Relaxed structures from a DFT study of one NO molecule in hydrogenated amorphous silicon carbonitride (SiCN:H) with 39% H (modelled as Si36N22C28H54)

They can include metastable forms, forms that only their symmetry keeps from distorting, and reference structures, such as a clean host or a free molecule. Many lattices were held, and may come from another functional. Learned potentials proposed many of the starting structures, and made any amorphous part.

A cell of the film with one added NO (28 C, 54 H, 23 N, 1 O and 36 Si atoms, net moment 1 μB), relaxed in r2SCAN+rVV10:
142
Lattice="11.5422 -0.4428 -0.017 -0.4551 11.1188 -0.7802 -0.0184 -0.7588 11.5805" pbc="T T T"
O 0.154 9.007 -0.418
H 6.121 2.66 -0.208
H 0.409 0.931 -0.028
Si 1.503 5.233 0.033
Si 5.456 7.422 -0.028
Si 2.537 2.302 0.094
N 11.331 4.249 0.12
H 2.973 7.909 0.208
Si 4.749 4.512 0.269
H 4.457 0.844 0.376
N 5.627 3.059 0.583
H 6.054 8.654 0.558
H 1.511 6.54 0.745
Si 11.217 2.665 0.842
C 2.819 4.078 0.822
H 3.016 0.008 0.942
H 9.784 2.27 0.948
C 3.551 0.966 0.978
Si 7.712 5.455 1.114
C 5.796 5.919 1.077
H 10.748 10.488 1.152
H 8.418 7.737 1.435
H 1.399 0.105 1.903
H 9.607 6.654 2.093
C 8.526 6.845 2.072
Si 6.247 3.1 2.16
N 7.773 3.992 2.169
H 4.494 9.227 2.183
C 0.447 3.177 2.522
H 0.237 10.326 2.466
C 0.539 0.047 2.563
Si 2.188 3.844 2.6
H 6.941 9.08 2.575
H 2.886 10.281 2.615
Si 4.054 1.316 2.736
H 9.441 1.133 2.928
N 5.889 1.584 2.929
Si 5.51 5.79 2.973
H -0.151 3.888 3.101
N 5.178 4.104 3.091
H 10.364 4.994 3.162
H 1.228 5.881 3.187
N 6.609 8.483 3.332
N 3.121 2.651 3.44
Si 0.152 1.618 3.486
N 4.325 6.976 3.543
Si 4.89 8.617 3.464
N 2.001 5.325 3.558
Si 7.774 7.268 3.741
N 3.583 0.063 3.788
N 9.99 1.092 3.789
Si 8.123 4.387 3.897
H -0.048 7.562 4.045
H 7.225 10.378 3.996
H 10.482 9.678 4.134
C 9.898 4.985 4.155
C 6.88 5.773 4.302
Si 4.307 3.377 4.447
Si 3.12 6.208 4.529
Si 6.523 1.603 4.595
H 10.398 4.196 4.733
H 0.849 1.724 4.784
N 4.256 9.544 4.808
Si 10.389 6.634 4.915
N 9.009 7.668 4.856
C 7.88 2.9 4.984
C 11.082 9.821 5.033
C 7.583 0.226 5.25
Si 9.054 1.359 5.193
H 9.062 8.585 5.275
H 0.033 9.324 5.308
Si 4.059 0.086 5.426
C 4.079 4.911 5.443
C 4.968 1.872 5.534
H 0.805 -0.158 5.583
N 2.55 7.376 5.74
Si 5.797 5.638 5.88
H 6.359 8.043 5.959
H 1.036 4.48 6.202
Si 3.941 8.439 6.156
H 7.235 0.057 6.277
H 11.163 1.602 6.255
C 5.562 7.449 6.43
H 3.004 0.153 6.467
H 7.881 9.678 6.622
C 10.202 1.229 6.659
C 11.012 6.635 6.685
Si 7.883 3.45 6.796
Si 1.329 6.834 6.939
H 10.73 7.643 7.034
Si 3.288 4.732 7.073
C 1.476 5.006 7.06
Si 5.179 2.658 7.2
Si 10.683 -0.479 7.256
N 9.503 3.932 7.287
C 6.297 4.32 7.284
C 8.736 9.836 7.286
H 7.767 2.125 7.488
H 5.722 7.544 7.508
H 4.448 10.34 7.574
N 3.626 3.181 7.718
C 3.73 9.512 7.666
H 8.978 8.885 7.772
H 2.731 9.938 7.784
Si 10.003 5.506 7.866
H 7.958 6.75 7.9
H 1.418 -0.3 7.981
Si 10.122 2.432 8.054
H 5.701 1.709 8.223
N 4.069 5.799 8.258
N 8.68 6.368 8.506
N 1.821 7.321 8.547
H -0.114 10.23 8.468
C 0.518 -0.05 8.56
N 0.258 2.838 8.647
H 3.969 8.959 8.576
Si 0.801 4.467 8.72
H 8.855 -0.592 8.853
Si 5.52 5.058 8.93
H 1.4 8.135 8.979
H 3.446 0.915 9.346
Si 3.375 3.307 9.422
C 10.906 5.009 9.368
H 6.259 7.324 9.397
Si 0.955 1.48 9.51
Si 2.926 6.315 9.461
C 9.308 2.344 9.729
H 8.214 2.39 9.742
C 2.813 1.646 9.854
C 2.149 4.658 9.901
H -0.207 6.309 9.91
C 6.356 6.378 9.956
N 4.863 3.906 10.114
H 9.619 1.428 10.248
Si 8.172 6.195 10.154
N 10.852 8.357 10.526
Si 10.012 3.901 10.585
H 3.842 8.218 10.721
H 8.75 7.359 10.903
C 3.685 7.154 10.969
N 8.547 4.754 11.124
C 0.652 1.226 11.383

A cell of the film with one added NO (28 C, 54 H, 23 N, 1 O and 36 Si atoms, net moment 1 μB), relaxed in r2SCAN+rVV10:
142
Lattice="11.5422 -0.4428 -0.017 -0.4551 11.1188 -0.7802 -0.0184 -0.7588 11.5805" pbc="T T T"
O 0.574 8.973 -0.305
Si 5.503 7.453 -0.072
Si 1.548 5.246 -0.016
Si 2.578 2.33 0.05
N -0.165 4.725 0.093
Si 4.795 4.544 0.226
H 3.03 7.896 0.188
H 4.496 0.874 0.337
N 5.669 3.091 0.541
N 0.175 8.237 0.516
H 6.096 8.686 0.516
H 1.569 6.557 0.711
Si 11.257 2.697 0.798
C 2.862 4.107 0.78
H 3.052 0.039 0.9
C 3.589 0.997 0.938
H 9.823 2.307 0.903
C 5.839 5.951 1.035
Si 7.756 5.489 1.073
H 10.787 10.545 1.059
H 8.467 7.768 1.398
H 1.444 0.132 1.873
C 8.567 6.877 2.036
Si 6.287 3.133 2.119
N 7.814 4.025 2.128
H 9.646 6.682 2.06
H 4.535 9.265 2.142
H 0.222 10.359 2.404
C 0.561 0.087 2.502
C 0.485 3.213 2.479
H 6.985 9.119 2.541
Si 2.227 3.878 2.559
H 2.918 10.316 2.574
Si 4.092 1.35 2.696
H 9.468 1.174 2.886
N 5.927 1.617 2.888
Si 5.551 5.824 2.931
N 5.217 4.138 3.049
H -0.114 3.927 3.055
H 10.404 5.029 3.123
H 1.266 5.917 3.145
N 6.65 8.518 3.295
Si 0.18 1.652 3.436
N 3.16 2.686 3.4
Si 4.931 8.652 3.423
N 2.041 5.361 3.514
N 4.365 7.011 3.5
N 3.617 0.097 3.748
N 10.021 1.129 3.744
Si 7.814 7.302 3.702
Si 8.163 4.422 3.855
H -0.008 7.596 4.002
H 7.262 10.411 3.966
C 9.938 5.019 4.116
H 10.524 9.712 4.094
C 6.919 5.807 4.261
Si 4.347 3.412 4.405
Si 3.16 6.243 4.488
Si 6.561 1.637 4.554
H 0.884 1.744 4.731
H 10.438 4.229 4.693
N 9.049 7.701 4.818
N 4.295 9.579 4.767
C 7.917 2.935 4.943
Si 10.43 6.668 4.873
C -0.418 10.299 5.01
C 7.621 0.262 5.212
Si 9.092 1.396 5.153
H 9.102 8.618 5.236
H 0.071 9.358 5.27
Si 4.096 0.12 5.386
C 4.119 4.946 5.401
H 0.849 -0.126 5.542
C 5.006 1.907 5.492
N 2.592 7.412 5.7
Si 5.837 5.673 5.838
H 6.401 8.076 5.918
Si 3.982 8.475 6.116
H 7.271 0.1 6.24
H 11.204 1.641 6.212
H 1.078 4.515 6.161
H 3.043 0.188 6.428
C 5.603 7.483 6.388
C 10.243 1.268 6.616
C 11.054 6.671 6.643
H 7.914 9.729 6.56
Si 7.921 3.486 6.755
Si 1.37 6.871 6.899
Si 3.328 4.767 7.031
C 1.517 5.043 7.018
H 10.77 7.679 6.988
Si 10.722 -0.441 7.212
Si 5.219 2.693 7.158
N 9.541 3.969 7.244
C 6.336 4.355 7.242
C 8.766 9.876 7.23
H 7.807 2.161 7.448
H 5.763 7.578 7.466
H 4.488 10.377 7.533
C 3.773 9.547 7.627
N 3.666 3.216 7.676
H 8.998 8.919 7.708
Si 10.04 5.542 7.824
H 2.773 9.967 7.751
H 8.001 6.79 7.867
H 1.448 -0.286 7.956
Si 10.162 2.471 8.013
H 5.74 1.743 8.18
N 4.11 5.835 8.217
H -0.095 10.275 8.447
C 0.547 -0.018 8.526
N 8.729 6.414 8.472
N 1.865 7.359 8.509
H 4.017 8.993 8.536
N 0.298 2.877 8.605
Si 0.842 4.508 8.678
H 8.885 -0.556 8.801
Si 5.564 5.094 8.889
H 1.394 8.131 8.968
H 3.485 0.948 9.3
C 10.948 5.05 9.324
Si 3.418 3.34 9.379
Si 2.97 6.35 9.42
H 6.301 7.357 9.356
Si 0.993 1.517 9.467
H 8.258 2.431 9.705
C 9.351 2.386 9.689
C 2.853 1.679 9.81
C 2.192 4.692 9.859
H -0.188 6.37 9.854
C 6.402 6.41 9.914
N 4.905 3.939 10.071
Si 8.22 6.245 10.123
H 9.663 1.47 10.207
Si 10.054 3.946 10.545
H 3.858 8.248 10.714
C 3.727 7.176 10.938
H 8.783 7.407 10.872
N 8.592 4.793 11.087
C 0.693 1.257 11.34
H 6.147 1.934 11.331
H 0.445 0.2 11.503

A cell of the film with one added NO (28 C, 54 H, 23 N, 1 O and 36 Si atoms, net moment 1 μB), relaxed in r2SCAN+rVV10:
142
Lattice="11.5422 -0.4428 -0.017 -0.4551 11.1188 -0.7802 -0.0184 -0.7588 11.5805" pbc="T T T"
Si 5.41 7.417 -0.053
Si 1.451 5.234 0.011
Si 2.48 2.305 0.067
N 11.279 4.253 0.095
Si 4.697 4.508 0.246
H 2.93 7.921 0.184
H 4.394 0.85 0.344
O 7.626 0.3 0.512
H 6.008 8.643 0.543
N 5.572 3.054 0.558
H 1.46 6.544 0.721
Si 11.16 2.667 0.81
C 2.762 4.077 0.801
H 2.957 0.01 0.915
H 9.727 2.278 0.912
C 3.492 0.968 0.954
H 10.657 10.45 0.987
Si 7.661 5.45 1.086
C 5.744 5.913 1.053
H 8.37 7.731 1.411
H 1.322 0.007 1.834
C 8.474 6.839 2.048
Si 6.195 3.094 2.134
N 7.721 3.986 2.141
H 9.554 6.646 2.069
H 4.445 9.227 2.157
C 0.423 -0.021 2.444
H 0.054 10.254 2.354
C 0.392 3.146 2.491
Si 2.128 3.833 2.579
H 6.893 9.08 2.556
H 2.837 10.275 2.588
Si 3.997 1.315 2.713
H 9.35 1.071 2.887
N 5.834 1.577 2.904
Si 5.458 5.785 2.947
H 11.331 3.389 3.08
N 5.128 4.098 3.067
H 10.321 4.981 3.138
H 1.168 5.873 3.166
N 6.558 8.48 3.309
Si 0.074 1.552 3.399
N 3.069 2.649 3.421
Si 4.839 8.612 3.437
N 1.941 5.316 3.537
N 4.27 6.972 3.515
N 9.919 1.05 3.736
Si 7.722 7.263 3.715
N 3.519 0.06 3.762
Si 8.072 4.383 3.867
H -0.097 7.555 4.017
H 7.161 10.366 4.003
C 9.849 4.978 4.129
H 10.442 9.659 4.108
C 6.828 5.769 4.276
Si 4.256 3.376 4.423
Si 3.065 6.204 4.504
Si 6.471 1.6 4.571
H 0.797 1.607 4.684
H 10.343 4.19 4.713
N 8.959 7.662 4.829
N 4.204 9.542 4.78
Si 10.339 6.628 4.887
C 7.833 2.895 4.954
C 11.041 9.807 5.007
C 7.53 0.226 5.234
Si 9.007 1.352 5.154
H 9.01 8.577 5.254
H -0.023 9.308 5.298
Si 4.005 0.084 5.399
C 4.027 4.91 5.419
C 4.916 1.87 5.509
H 0.774 -0.188 5.551
N 2.5 7.377 5.716
Si 5.746 5.636 5.854
H 6.311 8.041 5.932
Si 3.892 8.438 6.13
H 11.128 1.614 6.209
H 0.982 4.49 6.185
H 7.184 0.084 6.267
H 2.952 0.152 6.442
C 5.513 7.448 6.403
C 10.167 1.239 6.614
H 7.829 9.702 6.571
C 10.962 6.637 6.659
Si 7.835 3.45 6.768
Si 1.278 6.842 6.919
Si 3.237 4.734 7.05
C 1.426 5.015 7.042
H 10.674 7.647 7
Si 10.641 -0.471 7.215
Si 5.128 2.658 7.176
C 8.68 9.859 7.239
N 9.453 3.939 7.261
C 6.247 4.318 7.257
H 7.725 2.125 7.461
H 5.673 7.545 7.481
H 4.411 10.336 7.549
C 3.687 9.513 7.64
N 3.575 3.183 7.693
H 8.909 8.909 7.736
Si 9.949 5.513 7.845
H 2.691 9.946 7.758
H 7.904 6.752 7.881
H 1.366 -0.308 7.963
Si 10.076 2.437 8.02
H 5.652 1.709 8.197
N 4.02 5.801 8.234
H -0.179 10.245 8.449
C 0.463 -0.044 8.532
N 8.634 6.382 8.487
N 1.769 7.327 8.532
N 0.209 2.85 8.619
H 3.924 8.96 8.551
Si 0.751 4.48 8.702
H 8.797 -0.557 8.795
Si 5.473 5.059 8.907
H 1.368 8.154 8.961
H 3.399 0.919 9.322
Si 3.325 3.309 9.397
C 10.854 5.024 9.35
Si 2.88 6.318 9.439
H 6.206 7.326 9.378
Si 0.904 1.489 9.479
C 9.263 2.344 9.697
H 8.168 2.382 9.715
C 2.762 1.648 9.828
C 2.102 4.662 9.881
H -0.282 6.339 9.897
C 6.308 6.376 9.931
N 4.812 3.905 10.089
Si 8.125 6.21 10.139
H 9.583 1.432 10.216
Si 9.958 3.907 10.56
H 3.807 8.22 10.692
C 3.641 7.158 10.945
H 8.691 7.369 10.89
N 8.494 4.753 11.098
N 6.934 -0.734 11.183
C 0.596 1.23 11.348
H 6.034 1.885 11.344
H 0.347 0.174 11.51
